Computed properties of TiNi4Ga (Cmmm)

This crystal was derived from ScNi4Ga (Cmmm; itself a constructed crystal) by replacing Sc by Ti.

r2SCAN: meta-GGA DFT, gave the structure
HSE06: hybrid DFT, relaxed for itself

Computing times, on virtual CPUs of a shared AMD EPYC server
Method | k-points | One run
r2SCAN | 9×9×9 | 65 s on 1 CPU
r2SCAN+SOC | 9×9×9 | 60 s on 2 CPUs
HSEsol | 7×7×7 | 34 s on 4 CPUs
HSE06 | 7×7×7 | 38 s on 4 CPUs
One run is the wall time to compute the 6-atom cell from scratch, at fixed geometry with those k-points, plus any analysis of its bands, orbitals and charges, which differs between methods.

A machine-learned potential finds that this structure, once disturbed, distorts and gains at least 87 meV per atom. The properties listed below are for a state with no moment on Ni. The plasma energy is the unscreened one, from the bands' slopes on the Fermi surface, which was sampled on a fine grid of its own, and not on the k-mesh. It is not the plasmon's energy, which is shifted by transitions between bands. Among metals that have been measured, Drude fits to optical data mostly come within 10% of such values for simple and noble metals. They are up to about 40% lower for transition metals and their compounds, and lower still for strongly correlated ones. The mean over directions is a root mean square. The product ρλ of resistivity and mean free path follows from the Fermi surface alone, which was sampled on a fine grid of its own, and not on the k-mesh. It assumes one mean free path λ for all electrons, and gives neither ρ nor λ by itself. The smaller it is, the less resistivity a thin film's or wire's surfaces add. As a guide to real films it is rough: among metals that have been measured, fits to resistivity against thickness match it for some, and are larger for most, at times tenfold. The mean over directions is a harmonic one. HSE06 tends to make a metal's bands too wide and its moments too large, so a GGA is often nearer to measurement.

data_TiNi4Ga
_symmetry_space_group_name_H-M 'Cmmm'
_symmetry_Int_Tables_number 65
_cell_length_a 4.676
_cell_length_b 7.965
_cell_length_c 3.997
_cell_angle_alpha 90
_cell_angle_beta 90
_cell_angle_gamma 90
loop_
_atom_site_label
_atom_site_fract_x
_atom_site_fract_y
_atom_site_fract_z
Ti1 0 0 0
Ni1 0.25 0.25 0.5
Ni2 0 0.3285 0
Ga1 0 0.5 0.5

At 0 K, PBEsol in a DFT program finds it unstable, with imaginary vibration at the zone centre (down to 69i cm⁻¹).

Property | Method and value
Formation energy (eV/atom) | r2SCAN gives −0.270, HSE06 gives −0.201
Volume per atom (Å³) | r2SCAN gives 12.41, HSE06 gives 12.40
Drude plasma energy (mean over directions), in eV | r2SCAN gives 4.39
Resistivity times mean free path, ρλ (mean over directions), in 10⁻¹⁶ Ω m² | r2SCAN gives 9.30

It has no band gap in r2SCAN, and the states at the Fermi level are mainly Ni d and Ti d. It has none in HSEsol or HSE06 either.